Relaxed structures from a DFT study of Ti(OiPr)4 adsorbed on Si0.5Ge0.5(100)-(2×1), with one H on each dimer atom

They can include metastable forms and reference structures, such as a clean host or a free molecule. Learned potentials proposed many of the starting structures, and made any amorphous part.

A slab (C12Ge56H76O4Si56Ti), relaxed in r2SCAN+rVV10 with the first 64 atoms held:
205
Lattice="15.6507 0 0 0 15.6507 0 0 0 35" pbc="T T F"
H 3.106 1.932 5.044
H 12.511 1.949 5.015
H 0.802 1.977 5.049
H 4.72 1.985 5.044
H 7.021 1.953 5.046
H 8.6 1.961 5.017
H 10.97 1.971 5.021
H 14.876 1.952 5.017
H 0.786 5.855 5
H 3.148 5.877 5.029
H 4.722 5.863 5.037
H 7.016 5.871 5.036
H 8.607 5.855 5.006
H 10.966 5.875 5.018
H 12.543 5.861 5.042
H 14.841 5.87 5.036
H 0.775 9.786 5.017
H 3.144 9.796 5.021
H 4.685 9.774 5.015
H 7.051 9.777 5.017
H 8.627 9.803 5.049
H 10.931 9.757 5.044
H 12.545 9.81 5.044
H 14.847 9.778 5.046
H 0.782 13.68 5.006
H 3.14 13.701 5.018
H 4.718 13.687 5.042
H 7.015 13.696 5.036
H 8.612 13.68 5
H 10.973 13.703 5.029
H 12.547 13.688 5.037
H 14.841 13.697 5.036
Si 1.956 1.956 5.959
Si 5.869 1.956 5.959
Ge 9.782 1.956 5.959
Ge 13.694 1.956 5.959
Ge 1.956 5.869 5.959
Si 5.869 5.869 5.959
Ge 9.782 5.869 5.959
Si 13.694 5.869 5.959
Ge 1.956 9.782 5.959
Ge 5.869 9.782 5.959
Si 9.782 9.782 5.959
Si 13.694 9.782 5.959
Ge 1.956 13.694 5.959
Si 5.869 13.694 5.959
Ge 9.782 13.694 5.959
Si 13.694 13.694 5.959
Ge 1.956 0 7.343
Si 5.869 0 7.343
Si 9.782 0 7.343
Si 13.694 0 7.343
Si 1.956 3.913 7.343
Ge 5.869 3.913 7.343
Ge 9.782 3.913 7.343
Ge 13.694 3.913 7.343
Si 1.956 7.825 7.343
Si 5.869 7.825 7.343
Ge 9.782 7.825 7.343
Si 13.694 7.825 7.343
Ge 1.956 11.738 7.343
Ge 5.869 11.738 7.343
Si 9.782 11.738 7.343
Ge 13.694 11.738 7.343
Ge 7.825 0.001 8.721
Ge 0.025 3.919 8.744
Si 11.74 3.938 8.715
Si 3.891 3.963 8.705
Ge 0 7.826 8.723
Si 3.913 7.768 8.676
Si 11.765 7.793 8.687
Ge 7.851 11.747 8.74
Si 3.914 11.763 8.717
Si 11.716 11.791 8.702
Si 3.94 15.618 8.69
Si 11.739 15.594 8.676
Ge 7.821 3.954 8.786
Ge 7.795 7.79 8.758
Ge 15.647 11.779 8.79
Ge 15.62 15.615 8.763
Ge 11.761 1.934 9.987
Ge 3.936 1.955 9.989
Ge 3.93 9.758 9.989
Si 7.803 9.778 10.048
Ge 11.76 9.782 9.98
Si 7.803 1.96 10.061
Si 15.63 1.951 10.059
Si 3.938 5.874 10.138
Si 15.633 9.784 10.066
Si 11.766 13.701 10.137
Si 7.792 5.88 10.229
Ge 11.756 5.873 10.169
Ge 15.641 5.877 10.225
Ge 3.93 13.699 10.174
Ge 7.812 13.703 10.222
Si 15.619 13.705 10.236
Si 5.877 9.793 11.347
Si 13.696 9.764 11.35
Ge 1.949 1.926 11.369
Si 5.876 1.937 11.36
Ge 9.774 1.953 11.366
Si 13.701 1.966 11.36
Ge 1.95 9.77 11.382
Ge 9.771 9.753 11.355
Ge 2.012 5.879 11.624
Si 5.846 5.899 11.579
Ge 9.758 5.904 11.636
Si 13.685 5.869 11.64
Ge 1.934 13.723 11.649
Si 5.861 13.693 11.644
Ge 9.836 13.698 11.614
Si 13.669 13.722 11.585
Si 5.873 0.109 12.847
Si 13.71 0.122 12.827
Si 13.677 3.802 12.842
Si 13.696 7.938 12.831
Si 5.882 7.952 12.81
Si 5.848 11.621 12.833
Si 1.94 0.121 12.925
Ge 9.78 0.107 12.948
Ge 1.976 3.797 12.929
Ge 5.843 3.818 12.854
Ge 9.806 3.812 12.935
Si 9.762 7.95 12.91
Ge 9.796 11.617 12.919
Ge 13.668 11.637 12.852
Ge 1.957 7.928 12.978
Ge 1.982 11.631 12.952
Ge 3.929 0.723 14.127
Si 7.772 0.701 14.116
Si 15.625 0.7 14.081
Ge 11.806 0.765 14.149
Si 3.931 3.168 14.139
Si 11.796 3.209 14.115
Ge 15.598 3.155 14.128
Si 7.796 8.522 14.066
Ge 11.751 8.542 14.113
Si 15.581 8.52 14.118
Si 3.98 11.028 14.124
Ge 7.768 10.975 14.119
Si 11.749 10.987 14.126
Ge 7.801 3.15 14.163
Ge 3.996 8.588 14.156
Ge 15.621 10.967 14.164
H 7.724 0.166 15.509
H 15.571 0.171 15.477
H 3.97 3.692 15.537
H 11.839 3.751 15.506
H 7.746 7.986 15.46
H 11.79 7.971 15.539
H 15.466 7.981 15.499
H 11.77 11.515 15.522
H 4.063 11.576 15.506
H 3.982 0.165 15.559
H 11.866 0.22 15.586
H 7.754 3.68 15.606
H 15.557 3.682 15.574
H 4.121 8.043 15.578
H 7.731 11.499 15.565
H 15.559 11.503 15.597
H 2.028 13.244 15.791
H 2.082 6.49 16.157
H 13.716 10.045 16.494
C 1.817 13.501 16.831
H 0.732 13.524 16.965
H 2.21 14.501 17.026
O 1.974 8.284 17.099
C 2.02 6.872 17.19
H 15.518 6.657 17.308
H 4.164 6.848 17.476
O 1.978 11.193 17.452
C 13.831 10.084 17.59
H 14.415 12.161 17.579
H 3.532 12.487 17.618
H 0.774 5.231 17.842
C 0.759 6.322 17.84
H 12.676 11.901 17.802
C 2.444 12.488 17.775
H 12.986 8.125 17.905
H 11.798 9.438 17.912
O 15.126 9.626 17.895
H 3.345 5.364 17.994
C 3.267 6.453 17.952
Ti 1.261 9.651 18.064
C 13.668 11.521 18.053
C 12.807 9.154 18.218
H 0.693 6.667 18.877
H 3.22 6.842 18.973
H 13.799 11.578 19.137
C 2.158 12.811 19.232
H 12.87 9.205 19.307
H 1.078 12.813 19.408
H 2.552 13.795 19.493
O 1.646 9.396 19.799
H 2.614 12.066 19.884
H 15.007 8.219 20.485
H 14.962 9.899 21.03
C 1.27 9.012 21.105
C 15.409 8.92 21.217
H 1.705 8.019 21.287
H 1.427 10.989 21.945
H 2.941 10.067 21.972
C 1.861 9.998 22.099
H 15.119 8.589 22.216
H 1.649 9.683 23.122

A slab (C12Ge56H76O4Si56Ti), relaxed in r2SCAN+rVV10 with the first 64 atoms held:
205
Lattice="15.6507 0 0 0 15.6507 0 0 0 35" pbc="T T F"
H 3.106 1.932 5.044
H 12.511 1.949 5.015
H 0.802 1.977 5.049
H 4.72 1.985 5.044
H 7.021 1.953 5.046
H 8.6 1.961 5.017
H 10.97 1.971 5.021
H 14.876 1.952 5.017
H 0.786 5.855 5
H 3.148 5.877 5.029
H 4.722 5.863 5.037
H 7.016 5.871 5.036
H 8.607 5.855 5.006
H 10.966 5.875 5.018
H 12.543 5.861 5.042
H 14.841 5.87 5.036
H 0.775 9.786 5.017
H 3.144 9.796 5.021
H 4.685 9.774 5.015
H 7.051 9.777 5.017
H 8.627 9.803 5.049
H 10.931 9.757 5.044
H 12.545 9.81 5.044
H 14.847 9.778 5.046
H 0.782 13.68 5.006
H 3.14 13.701 5.018
H 4.718 13.687 5.042
H 7.015 13.696 5.036
H 8.612 13.68 5
H 10.973 13.703 5.029
H 12.547 13.688 5.037
H 14.841 13.697 5.036
Si 1.956 1.956 5.959
Si 5.869 1.956 5.959
Ge 9.782 1.956 5.959
Ge 13.694 1.956 5.959
Ge 1.956 5.869 5.959
Si 5.869 5.869 5.959
Ge 9.782 5.869 5.959
Si 13.694 5.869 5.959
Ge 1.956 9.782 5.959
Ge 5.869 9.782 5.959
Si 9.782 9.782 5.959
Si 13.694 9.782 5.959
Ge 1.956 13.694 5.959
Si 5.869 13.694 5.959
Ge 9.782 13.694 5.959
Si 13.694 13.694 5.959
Ge 1.956 0 7.343
Si 5.869 0 7.343
Si 9.782 0 7.343
Si 13.694 0 7.343
Si 1.956 3.913 7.343
Ge 5.869 3.913 7.343
Ge 9.782 3.913 7.343
Ge 13.694 3.913 7.343
Si 1.956 7.825 7.343
Si 5.869 7.825 7.343
Ge 9.782 7.825 7.343
Si 13.694 7.825 7.343
Ge 1.956 11.738 7.343
Ge 5.869 11.738 7.343
Si 9.782 11.738 7.343
Ge 13.694 11.738 7.343
Ge 7.826 0.001 8.72
Ge 0.025 3.922 8.745
Si 11.741 3.939 8.716
Si 3.891 3.965 8.705
Ge 0 7.826 8.724
Si 3.913 7.768 8.677
Si 11.766 7.794 8.688
Ge 7.85 11.746 8.739
Si 3.914 11.762 8.716
Si 11.717 11.789 8.703
Si 3.939 15.619 8.689
Si 11.739 15.593 8.676
Ge 7.82 3.954 8.787
Ge 7.795 7.788 8.758
Ge 15.646 11.777 8.79
Ge 15.62 15.616 8.762
Ge 11.761 1.934 9.986
Ge 3.937 1.956 9.988
Ge 3.929 9.758 9.991
Si 7.803 9.777 10.046
Ge 11.764 9.781 9.985
Si 7.804 1.959 10.06
Si 15.629 1.953 10.057
Si 3.937 5.875 10.141
Si 15.632 9.783 10.069
Si 11.766 13.7 10.136
Si 7.79 5.88 10.23
Ge 11.758 5.874 10.172
Ge 15.642 5.879 10.229
Ge 3.93 13.698 10.171
Ge 7.815 13.704 10.218
Si 15.617 13.704 10.232
Si 5.878 9.787 11.345
Ge 1.948 1.93 11.365
Si 5.876 1.934 11.358
Ge 9.774 1.953 11.366
Si 13.7 1.965 11.358
Ge 1.948 9.773 11.385
Ge 9.771 9.757 11.353
Si 13.699 9.761 11.359
Ge 2.014 5.882 11.63
Si 5.844 5.9 11.583
Ge 9.757 5.903 11.635
Si 13.687 5.872 11.646
Ge 1.931 13.722 11.641
Si 5.865 13.693 11.636
Ge 9.837 13.697 11.614
Si 13.669 13.719 11.584
Si 5.875 0.104 12.844
Si 13.708 0.12 12.825
Si 13.677 3.8 12.84
Si 13.699 7.937 12.85
Si 5.879 7.952 12.82
Si 5.854 11.621 12.819
Si 1.939 0.12 12.912
Ge 9.78 0.107 12.947
Ge 1.977 3.796 12.933
Ge 5.844 3.814 12.852
Ge 9.805 3.813 12.936
Si 9.759 7.952 12.902
Ge 9.798 11.618 12.922
Ge 13.672 11.637 12.857
Ge 1.961 7.934 12.984
Ge 1.98 11.637 12.952
Ge 3.926 0.71 14.119
Si 7.772 0.699 14.115
Si 15.626 0.695 14.074
Ge 11.806 0.764 14.148
Ge 15.597 3.148 14.125
Si 3.933 3.153 14.132
Si 11.797 3.208 14.115
Si 7.797 8.524 14.066
Ge 11.74 8.543 14.113
Si 15.592 8.527 14.131
Si 3.986 11.037 14.106
Ge 7.767 10.977 14.116
Si 11.752 10.989 14.132
Ge 7.8 3.148 14.162
Ge 3.996 8.599 14.169
Ge 15.624 10.976 14.18
H 7.724 0.163 15.508
H 15.58 0.16 15.468
H 3.983 3.662 15.534
H 11.842 3.751 15.505
H 7.754 7.989 15.461
H 11.751 7.966 15.536
H 15.51 7.982 15.515
H 11.781 11.517 15.528
H 4.087 11.615 15.473
H 3.964 0.149 15.55
H 11.866 0.22 15.585
H 7.751 3.677 15.606
H 15.547 3.666 15.572
H 4.096 8.069 15.601
H 7.722 11.503 15.561
H 15.543 11.529 15.609
H 2.308 5.566 16.055
H 13.648 9.582 16.571
H 2.242 12.207 16.719
O 2.035 7.324 17.023
C 2.296 5.937 17.092
H 4.442 6.187 17.14
H 13.73 7.043 17.069
O 2.001 10.25 17.185
H 0.216 5.447 17.396
C 13.381 9.743 17.618
C 2.212 11.583 17.623
C 3.658 5.705 17.725
H 12.293 9.737 17.7
H 4.353 11.313 17.712
H 3.878 4.638 17.789
H 1.337 4.153 17.855
C 1.184 5.234 17.852
H 13.749 10.725 17.919
Ti 1.501 8.72 18.042
H 0.112 11.958 17.963
C 13.485 7.267 18.11
H 12.402 7.212 18.229
C 3.546 11.684 18.345
O 15.395 8.688 18.355
C 13.995 8.651 18.477
C 1.059 12.051 18.497
H 3.761 12.72 18.614
H 3.669 6.127 18.733
H 13.946 6.509 18.745
H 1.194 13.095 18.787
H 1.163 5.584 18.889
H 3.521 11.081 19.256
H 1.004 11.446 19.408
H 13.756 8.849 19.533
O 2.306 8.656 19.647
H 0.332 7.554 21.095
C 2.214 8.601 21.053
H 0.174 9.314 21.107
H 2.664 6.5 21.201
H 4.091 7.549 21.203
H 2.625 9.545 21.441
C 0.763 8.479 21.487
C 3.066 7.45 21.561
H 0.689 8.464 22.576
H 3.077 7.431 22.652

A slab (C12Ge56H76O4Si56Ti), relaxed in r2SCAN+rVV10 with the first 64 atoms held:
205
Lattice="15.6507 0 0 0 15.6507 0 0 0 35" pbc="T T F"
H 3.106 1.932 5.044
H 12.511 1.949 5.015
H 0.802 1.977 5.049
H 4.72 1.985 5.044
H 7.021 1.953 5.046
H 8.6 1.961 5.017
H 10.97 1.971 5.021
H 14.876 1.952 5.017
H 0.786 5.855 5
H 3.148 5.877 5.029
H 4.722 5.863 5.037
H 7.016 5.871 5.036
H 8.607 5.855 5.006
H 10.966 5.875 5.018
H 12.543 5.861 5.042
H 14.841 5.87 5.036
H 0.775 9.786 5.017
H 3.144 9.796 5.021
H 4.685 9.774 5.015
H 7.051 9.777 5.017
H 8.627 9.803 5.049
H 10.931 9.757 5.044
H 12.545 9.81 5.044
H 14.847 9.778 5.046
H 0.782 13.68 5.006
H 3.14 13.701 5.018
H 4.718 13.687 5.042
H 7.015 13.696 5.036
H 8.612 13.68 5
H 10.973 13.703 5.029
H 12.547 13.688 5.037
H 14.841 13.697 5.036
Si 1.956 1.956 5.959
Si 5.869 1.956 5.959
Ge 9.782 1.956 5.959
Ge 13.694 1.956 5.959
Ge 1.956 5.869 5.959
Si 5.869 5.869 5.959
Ge 9.782 5.869 5.959
Si 13.694 5.869 5.959
Ge 1.956 9.782 5.959
Ge 5.869 9.782 5.959
Si 9.782 9.782 5.959
Si 13.694 9.782 5.959
Ge 1.956 13.694 5.959
Si 5.869 13.694 5.959
Ge 9.782 13.694 5.959
Si 13.694 13.694 5.959
Ge 1.956 0 7.343
Si 5.869 0 7.343
Si 9.782 0 7.343
Si 13.694 0 7.343
Si 1.956 3.913 7.343
Ge 5.869 3.913 7.343
Ge 9.782 3.913 7.343
Ge 13.694 3.913 7.343
Si 1.956 7.825 7.343
Si 5.869 7.825 7.343
Ge 9.782 7.825 7.343
Si 13.694 7.825 7.343
Ge 1.956 11.738 7.343
Ge 5.869 11.738 7.343
Si 9.782 11.738 7.343
Ge 13.694 11.738 7.343
Ge 7.825 -0.001 8.72
Ge 0.026 3.918 8.744
Si 11.74 3.94 8.714
Si 3.891 3.963 8.707
Ge 0 7.823 8.723
Si 3.913 7.765 8.678
Si 11.766 7.793 8.688
Ge 7.85 11.743 8.742
Si 3.915 11.763 8.716
Si 11.716 11.789 8.701
Si 3.94 15.622 8.691
Si 11.739 15.593 8.672
Ge 7.821 3.955 8.787
Ge 7.794 7.791 8.761
Ge 15.647 11.78 8.788
Ge 15.62 15.618 8.761
Ge 11.764 1.934 9.98
Ge 3.935 1.957 9.995
Ge 3.933 9.757 9.988
Ge 11.758 9.782 9.983
Si 7.806 1.959 10.057
Si 15.633 1.952 10.061
Si 3.936 5.872 10.145
Si 7.801 9.776 10.058
Si 15.629 9.784 10.061
Si 11.763 13.699 10.132
Si 7.791 5.881 10.232
Ge 11.76 5.874 10.171
Ge 15.641 5.874 10.227
Ge 3.933 13.7 10.17
Ge 7.814 13.7 10.221
Si 15.618 13.707 10.23
Ge 1.948 1.933 11.379
Si 5.881 1.938 11.358
Ge 9.779 1.947 11.357
Si 13.7 1.97 11.353
Ge 1.947 9.773 11.37
Si 5.872 9.789 11.361
Ge 9.772 9.752 11.364
Si 13.696 9.765 11.352
Ge 2.009 5.863 11.633
Si 5.845 5.894 11.586
Ge 9.76 5.904 11.635
Si 13.688 5.864 11.646
Ge 1.936 13.734 11.638
Si 5.863 13.693 11.642
Ge 9.837 13.697 11.614
Si 13.666 13.726 11.574
Si 5.874 0.108 12.84
Si 13.71 0.124 12.811
Si 13.688 3.795 12.846
Si 5.88 7.945 12.828
Si 13.69 7.937 12.836
Si 5.851 11.624 12.842
Ge 13.661 11.646 12.845
Si 1.943 0.121 12.926
Ge 9.784 0.106 12.946
Ge 5.842 3.813 12.859
Ge 9.815 3.807 12.92
Si 9.763 7.947 12.916
Ge 1.982 11.641 12.93
Ge 9.799 11.619 12.926
Ge 1.969 3.79 12.959
Ge 1.947 7.929 12.961
Ge 3.936 0.714 14.129
Si 7.774 0.698 14.11
Si 15.619 0.688 14.072
Ge 11.813 0.763 14.142
Ge 7.816 3.145 14.146
Si 3.933 3.152 14.142
Si 11.8 3.206 14.109
Si 7.798 8.521 14.077
Ge 11.75 8.546 14.122
Si 15.58 8.549 14.102
Si 3.969 11.034 14.116
Ge 7.771 10.976 14.127
Si 11.754 10.99 14.134
Ge 15.622 10.992 14.149
Ge 15.593 3.137 14.157
Ge 3.978 8.589 14.154
H 15.53 0.113 15.444
H 4.016 0.13 15.544
H 7.725 0.17 15.506
H 3.998 3.684 15.527
H 11.834 3.748 15.5
H 7.75 7.987 15.472
H 15.492 8.049 15.502
H 11.797 11.513 15.532
H 4.011 11.578 15.506
H 11.875 0.216 15.578
H 15.528 3.645 15.599
H 7.819 3.672 15.59
H 4.047 8.049 15.593
H 11.796 7.982 15.551
H 7.732 11.499 15.572
H 15.573 11.515 15.596
H 1.556 6.735 16.175
H 5.193 5.519 16.55
H 1.887 15.64 16.715
H 5.896 3.155 16.857
O 2.011 4.921 16.941
H 15.098 5.649 16.88
H 6.903 5.43 17.008
O 2.071 1.976 17.077
C 1.511 6.23 17.15
C 5.883 5.244 17.351
C 1.901 0.659 17.585
C 0.068 6.159 17.619
H 15.405 0.865 17.661
C 5.702 3.786 17.737
H 3.428 6.992 17.791
H 15.313 7.159 17.781
H 4.017 0.402 17.947
Ti 2.589 3.515 17.919
O 4.371 3.556 18.138
C 2.392 6.985 18.132
H 5.685 5.884 18.214
H 2.054 8.019 18.235
C 0.571 0.554 18.313
C 3.072 0.273 18.477
H 7.679 3.469 18.54
H 0.016 5.604 18.559
H 0.388 15.177 18.635
H 2.988 14.882 18.794
C 6.639 3.362 18.855
H 6.463 2.321 19.126
H 2.351 6.508 19.115
H 0.575 1.204 19.192
H 3.091 0.902 19.373
O 1.844 3.553 19.55
H 6.477 3.985 19.738
H 4.077 3.165 20.94
C 1.946 3.522 20.959
H 3.623 4.866 21.081
H 15.57 4.223 21.191
H 1.145 5.5 21.245
H 1.703 2.497 21.278
C 3.362 3.852 21.394
C 0.919 4.475 21.545
H 3.453 3.789 22.48
H 0.926 4.425 22.636

A slab (C12Ge56H76O4Si56Ti), relaxed in r2SCAN+rVV10 with the first 64 atoms held:
205
Lattice="15.6507 0 0 0 15.6507 0 0 0 35" pbc="T T F"
H 3.106 1.932 5.044
H 12.511 1.949 5.015
H 0.802 1.977 5.049
H 4.72 1.985 5.044
H 7.021 1.953 5.046
H 8.6 1.961 5.017
H 10.97 1.971 5.021
H 14.876 1.952 5.017
H 0.786 5.855 5
H 3.148 5.877 5.029
H 4.722 5.863 5.037
H 7.016 5.871 5.036
H 8.607 5.855 5.006
H 10.966 5.875 5.018
H 12.543 5.861 5.042
H 14.841 5.87 5.036
H 0.775 9.786 5.017
H 3.144 9.796 5.021
H 4.685 9.774 5.015
H 7.051 9.777 5.017
H 8.627 9.803 5.049
H 10.931 9.757 5.044
H 12.545 9.81 5.044
H 14.847 9.778 5.046
H 0.782 13.68 5.006
H 3.14 13.701 5.018
H 4.718 13.687 5.042
H 7.015 13.696 5.036
H 8.612 13.68 5
H 10.973 13.703 5.029
H 12.547 13.688 5.037
H 14.841 13.697 5.036
Si 1.956 1.956 5.959
Si 5.869 1.956 5.959
Ge 9.782 1.956 5.959
Ge 13.694 1.956 5.959
Ge 1.956 5.869 5.959
Si 5.869 5.869 5.959
Ge 9.782 5.869 5.959
Si 13.694 5.869 5.959
Ge 1.956 9.782 5.959
Ge 5.869 9.782 5.959
Si 9.782 9.782 5.959
Si 13.694 9.782 5.959
Ge 1.956 13.694 5.959
Si 5.869 13.694 5.959
Ge 9.782 13.694 5.959
Si 13.694 13.694 5.959
Ge 1.956 0 7.343
Si 5.869 0 7.343
Si 9.782 0 7.343
Si 13.694 0 7.343
Si 1.956 3.913 7.343
Ge 5.869 3.913 7.343
Ge 9.782 3.913 7.343
Ge 13.694 3.913 7.343
Si 1.956 7.825 7.343
Si 5.869 7.825 7.343
Ge 9.782 7.825 7.343
Si 13.694 7.825 7.343
Ge 1.956 11.738 7.343
Ge 5.869 11.738 7.343
Si 9.782 11.738 7.343
Ge 13.694 11.738 7.343
Ge 7.825 0.001 8.72
Ge 0.024 3.921 8.745
Si 11.741 3.94 8.717
Si 3.892 3.963 8.704
Si 3.915 7.765 8.673
Si 11.767 7.794 8.691
Ge 15.649 7.826 8.724
Ge 7.85 11.746 8.74
Si 3.916 11.764 8.713
Si 11.718 11.788 8.705
Si 3.941 15.62 8.687
Si 11.74 15.594 8.677
Ge 7.821 3.954 8.787
Ge 7.794 7.789 8.759
Ge 15.645 11.778 8.789
Ge 15.618 15.617 8.762
Ge 11.762 1.935 9.989
Ge 3.937 1.955 9.988
Ge 3.938 9.757 9.979
Si 7.802 9.776 10.048
Ge 11.767 9.781 9.99
Si 7.804 1.959 10.061
Si 15.627 1.953 10.059
Si 3.94 5.873 10.137
Si 15.624 9.784 10.067
Si 11.766 13.7 10.137
Si 7.793 5.879 10.231
Ge 11.76 5.874 10.176
Ge 15.636 5.877 10.228
Ge 3.934 13.701 10.167
Ge 7.813 13.703 10.219
Si 15.615 13.706 10.232
Ge 1.948 1.927 11.364
Si 5.876 1.935 11.36
Ge 9.774 1.951 11.367
Si 13.7 1.968 11.364
Ge 1.955 9.773 11.355
Si 5.876 9.792 11.351
Ge 9.77 9.75 11.351
Si 13.698 9.763 11.375
Ge 2.012 5.872 11.618
Si 5.845 5.896 11.582
Ge 9.759 5.905 11.639
Ge 1.936 13.729 11.632
Si 5.862 13.694 11.641
Ge 9.835 13.696 11.61
Si 13.669 13.718 11.587
Si 13.686 5.873 11.656
Si 5.873 0.107 12.847
Si 13.709 0.119 12.825
Si 5.888 7.95 12.817
Si 5.854 11.625 12.836
Si 1.941 0.12 12.914
Ge 9.779 0.103 12.947
Ge 1.975 3.793 12.929
Ge 5.843 3.814 12.856
Ge 9.806 3.81 12.936
Si 13.677 3.8 12.852
Ge 1.955 7.935 12.947
Si 13.693 7.936 12.867
Si 9.767 7.952 12.909
Ge 1.983 11.633 12.915
Ge 9.8 11.615 12.909
Ge 13.664 11.645 12.876
Ge 3.926 0.717 14.124
Si 7.772 0.698 14.117
Si 15.626 0.691 14.075
Ge 11.806 0.757 14.149
Ge 15.6 3.145 14.131
Si 3.93 3.162 14.138
Si 11.793 3.201 14.12
Si 7.802 8.525 14.069
Si 15.603 8.537 14.115
Ge 3.986 8.595 14.138
Ge 11.739 8.552 14.135
Si 3.97 11.038 14.104
Ge 7.776 10.979 14.118
Si 11.737 10.991 14.139
Ge 7.801 3.147 14.164
Ge 15.642 10.982 14.156
H 7.725 0.162 15.509
H 15.579 0.152 15.468
H 3.969 3.684 15.536
H 11.829 3.735 15.514
H 7.752 7.99 15.463
H 15.576 8.015 15.507
H 11.713 11.514 15.528
H 4.009 11.583 15.494
H 3.963 0.154 15.554
H 11.867 0.209 15.585
H 7.754 3.676 15.607
H 15.568 3.658 15.581
H 11.744 8.005 15.565
H 4.068 8.051 15.573
H 0.01 11.507 15.593
H 7.739 11.504 15.562
H 13.072 6.132 16.231
H 13.542 13.004 16.2
H 1.827 9.563 16.48
H 14.803 6.079 16.591
C 13.807 6.001 17.029
O 13.645 11.285 17.276
C 13.601 12.7 17.258
H 0.102 12.925 17.346
H 13.691 4.998 17.445
H 1.039 7.414 17.462
H 2.805 7.534 17.526
O 13.765 8.345 17.535
H 11.458 12.738 17.529
C 1.781 9.438 17.576
H 3.872 9.91 17.835
H 14.848 14.38 17.797
C 1.874 7.958 17.907
C 14.865 13.29 17.864
H 12.27 14.26 17.938
H 11.454 7.092 17.995
O 0.543 9.952 18.011
H 2.787 11.304 17.969
C 12.351 13.172 17.981
C 13.602 7.053 18.107
Ti 14.406 9.913 18.184
C 2.902 10.246 18.206
C 12.23 6.96 18.752
H 14.371 6.914 18.883
H 14.942 13.011 18.918
H 1.847 7.815 18.99
H 12.392 12.864 19.029
H 12.092 5.987 19.227
H 2.883 10.128 19.292
H 12.114 7.738 19.508
O 14.018 10.014 19.941
H 0.524 11.371 20.736
H 0.613 8.818 20.802
C 14.558 10.047 21.247
H 14.83 7.905 21.312
H 14.704 12.201 21.28
C 15.344 11.333 21.445
C 15.412 8.812 21.485
H 13.706 10.035 21.94
H 0.138 8.791 22.51
H 0.097 11.388 22.458
